Relaxed point defects in Ca2Ge3O8 (C2/m)

Each is one defect in a periodic cell, named by the atoms that it adds and removes. Nearby atoms may have rearranged, and its site needn't be the most stable one. Unless it was free, the lattice is the bulk crystal's, which may come from another functional.

One O vacancy (Ca12Ge18O47, charge +1, atomic moments summing to 0.6 μB), loosely relaxed in r2SCAN:
77
Lattice="3.4079 0 -9.2308 5.5709 8.8197 0.011 5.5709 -8.8197 0.011" pbc="T T T"
O 7.713 -4.274 -8.711
O 7.705 -1.668 -8.728
O 13.279 -1.288 -8.71
O 13.271 1.309 -8.71
O 7.696 1.658 -8.722
O 7.706 4.26 -8.698
Ca 5.629 -2.955 -8.457
Ca 11.178 -0.004 -8.488
Ca 5.622 2.941 -8.446
O 9.387 -2.959 -7.358
O 3.812 -0.01 -7.353
O 9.377 2.948 -7.344
O 9.397 0.002 -7.089
O 9.394 -5.893 -6.982
O 9.403 5.9 -7.025
Ge 8.095 -7.254 -6.935
Ge 8.129 -4.478 -6.896
Ge 8.153 -1.392 -6.929
Ge 8.149 1.392 -6.924
Ge 8.137 4.502 -6.891
Ge 8.157 7.283 -6.921
O 6.901 -0.004 -6.788
O 6.869 -5.858 -6.72
O 6.912 5.913 -6.696
O 6.897 -2.937 -6.474
O 6.885 2.951 -6.472
O 12.43 -0.024 -6.448
Ca 10.623 -2.964 -5.376
Ca 5.168 -0.036 -5.421
Ca 10.613 2.957 -5.345
O 8.559 -4.241 -5.086
O 8.566 -1.64 -5.115
O 3.034 -1.143 -5.099
O 8.542 1.633 -5.105
O 8.553 4.239 -5.082
Ge 7.279 -2.934 -4.601
Ge 12.724 -0.1 -4.586
Ge 7.26 2.935 -4.609
O 5.983 -4.227 -4.116
O 5.993 -1.638 -4.106
O 11.508 -1.349 -4.068
O 11.605 1.304 -4.137
O 5.941 1.635 -4.117
O 5.966 4.228 -4.105
Ca 3.911 -2.91 -3.861
Ca 3.93 2.945 -3.86
Ca 9.446 -0.002 -3.829
O 2.102 0.015 -2.774
O 7.67 -2.938 -2.736
O 7.647 2.917 -2.747
O 7.677 -5.889 -2.515
O 7.656 0.002 -2.461
O 7.659 5.877 -2.483
Ge 6.445 -7.276 -2.302
Ge 6.424 -4.494 -2.316
Ge 6.419 -1.4 -2.29
Ge 6.403 1.386 -2.293
Ge 6.416 4.478 -2.299
Ge 6.404 7.242 -2.259
O 5.186 -5.904 -2.161
O 5.168 -0.012 -2.121
O 5.168 5.862 -2.101
O 5.172 -2.959 -1.867
O 10.764 -0.001 -1.857
O 5.159 2.945 -1.861
Ca 8.934 2.941 -0.776
Ca 8.924 -2.946 -0.735
Ca 3.375 -0.005 -0.736
O 6.861 -4.267 -0.505
O 6.859 -1.662 -0.488
O 1.301 -1.295 -0.489
O 1.298 1.303 -0.5
O 6.85 1.649 -0.49
O 6.864 4.239 -0.495
Ge 5.576 -2.967 -0.001
Ge 0.012 0.009 -0.005
Ge 5.571 2.953 0.011
